Relaxed structures: I4/mmm In(110) on Fd-3m LaRh2(111)

12 cells of In(110) on 5 of LaRh2(111), with [001] along [1-21]; the film is strained by −1.1% and −3.9% in the plane and +5.4% along its normal. The learned potential PET-MAD placed the film on the substrate, for up to three pairs of terminations. DFT then relaxed up to 6 Å on each side of the interface, with the rest of the substrate held and the rest of the film rigid, and the same atoms of each slab alone.

The interface (In60La30Rh60), relaxed in r2SCAN+rVV10:
150
Lattice="0 9.3423 0 -13.4845 -4.6712 0 0 0 38.4" pbc="T T F"
La -13.476 -1.549 7.192
La -8.082 -1.549 7.192
La -10.779 3.122 7.192
La -5.385 3.122 7.192
La -2.688 7.793 7.192
Rh -12.148 -3.909 8.637
Rh -10.782 -1.535 8.643
Rh -5.388 -1.535 8.643
Rh -12.108 0.768 8.644
Rh -9.451 0.762 8.637
Rh -6.714 0.768 8.644
Rh -4.057 0.762 8.637
Rh -1.32 0.768 8.644
Rh -13.479 3.136 8.643
Rh -8.085 3.136 8.643
Rh -2.691 3.136 8.643
Rh -9.411 5.439 8.644
Rh -6.754 5.433 8.637
Rh -4.017 5.439 8.644
Rh -1.36 5.433 8.637
La -8.091 -1.559 10.389
La -10.788 3.112 10.389
La -5.394 3.112 10.389
La -0.001 3.112 10.389
La -2.698 7.784 10.389
Rh -10.786 -3.118 10.765
Rh -8.089 1.554 10.765
Rh -2.696 1.554 10.765
Rh -5.393 6.225 10.765
Rh 0.001 6.225 10.765
La -10.79 -0.001 11.386
La -5.396 -0.001 11.386
La -0.003 -0.001 11.386
La -8.093 4.67 11.386
La -2.699 4.67 11.386
Rh -12.136 -2.336 13.025
Rh -9.439 -2.336 13.025
Rh -6.742 -2.336 13.025
Rh -8.091 0 13.025
Rh -2.697 0 13.025
Rh -12.136 2.336 13.025
Rh -9.439 2.336 13.025
Rh -6.742 2.336 13.025
Rh -4.045 2.336 13.025
Rh -1.349 2.336 13.025
Rh -10.788 4.671 13.025
Rh -5.394 4.671 13.025
Rh 0 4.671 13.025
Rh -4.045 7.007 13.025
Rh -1.349 7.007 13.025
La -10.755 0.025 14.662
La -5.42 0.019 14.672
La 0 0.002 14.669
La -8.078 4.649 14.671
La -2.705 4.669 14.675
Rh -8.083 -1.537 15.25
Rh -10.796 3.116 15.185
Rh -5.375 3.104 15.201
Rh -0.045 3.145 15.237
Rh -2.667 7.808 15.245
La -10.796 -3.092 15.739
La -0.022 6.215 15.749
La -2.688 1.543 15.763
La -5.383 6.244 15.776
La -8.086 1.542 15.989
Rh -13.443 -3.121 17.385
Rh -12.149 -0.765 17.388
Rh -4.045 -0.772 17.411
Rh -5.363 1.549 17.416
Rh -10.81 1.556 17.368
Rh -9.44 3.839 17.363
Rh -6.742 3.819 17.395
Rh -12.107 3.898 17.366
Rh -4.089 3.899 17.406
Rh -8.086 6.184 17.389
Rh -2.751 6.213 17.405
Rh -9.46 -0.767 17.479
Rh -6.725 -0.77 17.494
Rh -1.391 3.876 17.569
Rh -1.316 8.554 17.555
La -10.402 -3.046 19.047
La -0.151 6.275 19.047
La -2.553 1.578 19.077
La -5.832 6.266 19.108
La -8.114 0.71 19.598
Rh -13.046 -4.495 19.656
Rh -11.063 0.216 19.678
Rh -5.185 0.163 19.714
In -10.684 3.071 19.744
Rh -8.102 4.164 19.651
Rh -3.112 4.809 19.696
In -13.188 -1.636 19.777
In -5.497 3.037 19.801
In -3.026 7.672 19.786
In -8.205 6.131 21.538
In -0.908 8.381 21.706
In -1.774 3.658 21.798
In -6.003 -1.176 21.943
In -10.408 -1.127 21.921
In -12.123 -3.708 22.045
In -3.987 1.101 22.015
In -12.118 1.397 21.975
In -8.122 3.189 22.105
In -4.094 5.588 22.064
In -1.211 6.057 23.743
In -6.483 1.312 23.851
In -9.968 1.499 23.893
In -12.759 -1.243 23.992
In -1.291 0.978 23.958
In -10.076 4.884 23.976
In -6.413 5.179 23.983
In -8.307 -1.377 24.087
In -3.75 7.959 24.112
In -3.792 3.262 24.175
In -12.761 -3.929 26.418
In -10.513 -1.593 26.418
In -6.019 -1.593 26.418
In -12.761 0.742 26.418
In -8.266 0.742 26.418
In -3.771 0.742 26.418
In -10.513 3.078 26.418
In -6.019 3.078 26.418
In -1.524 3.078 26.418
In -8.266 5.413 26.418
In -3.771 5.413 26.418
In -1.524 7.749 26.418
In -12.761 -1.599 28.836
In -8.267 -1.599 28.836
In -10.514 0.736 28.836
In -6.019 0.736 28.836
In -1.524 0.736 28.836
In -12.761 3.072 28.836
In -8.267 3.072 28.836
In -3.772 3.072 28.836
In -10.514 5.408 28.836
In -6.019 5.408 28.836
In -1.524 5.408 28.836
In -3.772 7.743 28.836
In -12.761 -3.93 31.266
In -10.513 -1.595 31.266
In -6.019 -1.595 31.266
In -12.761 0.741 31.266
In -8.266 0.741 31.266
In -3.771 0.741 31.266
In -10.513 3.077 31.266
In -6.019 3.077 31.266
In -1.524 3.076 31.266
In -8.266 5.412 31.266
In -3.771 5.412 31.266
In -1.524 7.748 31.266

The strained slab of I4/mmm In(110) alone (In60), relaxed in r2SCAN+rVV10:
60
Lattice="0 9.3423 0 -13.4845 -4.6712 0 0 0 23.04" pbc="T T F"
In -12.815 -3.8 6.673
In -10.568 -1.464 6.673
In -6.073 -1.464 6.673
In -12.815 0.872 6.673
In -8.32 0.872 6.673
In -3.826 0.872 6.673
In -10.568 3.207 6.673
In -6.073 3.207 6.673
In -1.578 3.207 6.673
In -8.32 5.543 6.673
In -3.826 5.543 6.673
In -1.578 7.878 6.673
In -12.816 -1.466 9.103
In -8.321 -1.466 9.103
In -10.568 0.87 9.103
In -6.073 0.87 9.103
In -1.578 0.87 9.103
In -12.816 3.205 9.103
In -8.321 3.206 9.103
In -3.826 3.206 9.103
In -10.568 5.541 9.103
In -6.073 5.541 9.103
In -1.578 5.541 9.103
In -3.826 7.877 9.103
In -12.814 -3.8 11.518
In -10.567 -1.465 11.518
In -6.072 -1.465 11.518
In -12.814 0.871 11.518
In -8.319 0.871 11.518
In -3.824 0.871 11.518
In -10.567 3.207 11.518
In -6.072 3.207 11.518
In -1.577 3.207 11.518
In -8.319 5.542 11.518
In -3.824 5.542 11.518
In -1.577 7.878 11.518
In -12.815 -1.47 13.937
In -8.32 -1.47 13.937
In -10.567 0.865 13.937
In -6.072 0.865 13.937
In -1.577 0.865 13.937
In -12.815 3.201 13.937
In -8.32 3.201 13.937
In -3.825 3.201 13.937
In -10.567 5.536 13.937
In -6.072 5.536 13.937
In -1.577 5.536 13.937
In -3.825 7.872 13.937
In -12.814 -3.802 16.367
In -10.567 -1.466 16.367
In -6.072 -1.466 16.367
In -12.814 0.87 16.367
In -8.319 0.87 16.367
In -3.824 0.87 16.367
In -10.567 3.205 16.367
In -6.072 3.205 16.367
In -1.577 3.205 16.367
In -8.319 5.541 16.367
In -3.824 5.541 16.367
In -1.577 7.877 16.367

The interface (In60La30Rh60), relaxed in r2SCAN+rVV10:
150
Lattice="0 9.3423 0 -13.4845 -4.6712 0 0 0 38.4" pbc="T T F"
Rh -10.781 0 7.451
Rh -5.387 0 7.451
Rh -13.478 4.672 7.451
Rh -8.084 4.672 7.451
Rh -2.69 4.672 7.451
La -8.091 -1.567 7.678
La -10.788 3.104 7.678
La -5.394 3.104 7.678
La 0 3.104 7.678
La -2.697 7.775 7.678
Rh -12.119 -3.896 9.489
Rh -10.789 -1.579 9.48
Rh -5.395 -1.579 9.48
Rh -12.149 0.78 9.485
Rh -9.422 0.775 9.489
Rh -6.756 0.78 9.485
Rh -4.029 0.775 9.489
Rh -1.362 0.78 9.485
Rh -8.092 3.092 9.48
Rh -2.698 3.092 9.48
Rh -6.726 5.446 9.489
Rh -1.332 5.446 9.489
Rh -9.453 5.451 9.485
Rh -4.059 5.451 9.485
Rh -0.001 7.764 9.48
La -8.093 -1.565 11.081
La -10.79 3.107 11.081
La -5.396 3.107 11.081
La -0.002 3.107 11.081
La -2.699 7.778 11.081
Rh -10.786 -3.12 11.691
Rh -8.089 1.551 11.691
Rh -2.696 1.551 11.691
Rh -5.393 6.222 11.691
Rh 0.001 6.222 11.691
La -10.79 -0.006 12.219
La -5.396 -0.006 12.219
La -8.093 4.665 12.219
La -2.699 4.665 12.219
La -0.002 9.336 12.219
Rh -12.136 -2.336 13.893
Rh -9.439 -2.336 13.893
Rh -6.742 -2.336 13.893
Rh -8.091 0 13.893
Rh -2.697 0 13.893
Rh -12.136 2.336 13.893
Rh -9.439 2.336 13.893
Rh -6.742 2.336 13.893
Rh -4.045 2.336 13.893
Rh -1.349 2.336 13.893
Rh -10.788 4.671 13.893
Rh -5.394 4.671 13.893
Rh 0 4.671 13.893
Rh -4.045 7.007 13.893
Rh -1.349 7.007 13.893
La -10.788 0.005 15.502
La -5.392 0.01 15.496
La -8.105 4.676 15.495
La -2.69 4.674 15.491
La -0.006 9.339 15.489
Rh -13.482 -1.548 16.103
Rh -8.097 -1.547 16.094
Rh -10.786 3.11 16.105
Rh -5.397 3.109 16.09
Rh -2.695 7.795 16.091
La -10.808 -3.119 16.53
La -8.095 1.556 16.529
La -2.699 1.56 16.541
La -5.405 6.226 16.478
La -0.005 6.232 16.557
Rh -12.165 -0.773 18.309
Rh -9.454 -0.788 18.278
Rh -6.776 -0.774 18.275
Rh -4.058 -0.781 18.268
Rh -10.808 1.565 18.308
Rh -5.408 1.575 18.291
Rh -0.016 1.56 18.27
Rh -12.152 3.875 18.282
Rh -9.464 3.884 18.29
Rh -6.753 3.885 18.261
Rh -4.061 3.884 18.259
Rh -1.358 3.886 18.284
Rh -8.121 6.239 18.264
Rh -2.69 6.235 18.25
Rh -1.377 8.568 18.294
La -5.419 6.24 19.61
La -10.795 -3.114 19.723
La -8.113 1.56 19.728
La -2.745 1.56 19.759
La -0.017 6.221 19.795
In -0.034 3.081 20.642
In -2.765 4.698 20.65
In -2.735 7.773 20.642
In -8.089 -1.565 20.708
In -10.773 -0.011 20.692
In -5.439 0.004 20.673
In -0.022 -0.003 20.658
In -10.803 3.13 20.686
In -5.435 3.133 20.668
In -8.09 4.686 20.656
In -6.308 6.243 22.989
In -11.659 -2.06 23.129
In -3.522 0.217 23.18
In -9.217 1.085 23.181
In -0.592 7.753 23.333
In -1.368 4.304 23.434
In -7.555 3.56 23.539
In -3.457 6.487 23.544
In -12.077 0.957 23.601
In -0.835 1.372 23.568
In -4.395 3.195 23.619
In -10.777 4.251 23.614
In -6.445 0.183 23.738
In -8.86 -2.089 24.021
In -13.312 -4.521 26.3
In -11.064 -2.186 26.3
In -6.569 -2.186 26.3
In -13.312 0.15 26.3
In -8.817 0.15 26.3
In -4.322 0.15 26.3
In -11.064 2.485 26.3
In -6.569 2.485 26.3
In -2.075 2.485 26.3
In -8.817 4.821 26.3
In -4.322 4.821 26.3
In -2.075 7.157 26.3
In -13.312 -2.192 28.719
In -8.817 -2.192 28.719
In -11.065 0.144 28.719
In -6.57 0.144 28.719
In -2.075 0.144 28.719
In -13.312 2.48 28.719
In -8.817 2.479 28.719
In -4.322 2.48 28.719
In -11.065 4.815 28.719
In -6.57 4.815 28.719
In -2.075 4.815 28.719
In -4.322 7.151 28.719
In -13.312 -4.523 31.149
In -11.064 -2.187 31.149
In -6.569 -2.187 31.149
In -13.312 0.148 31.149
In -8.817 0.148 31.149
In -4.322 0.148 31.149
In -11.064 2.484 31.149
In -6.569 2.484 31.149
In -2.075 2.484 31.149
In -8.817 4.82 31.149
In -4.322 4.82 31.149
In -2.075 7.155 31.149
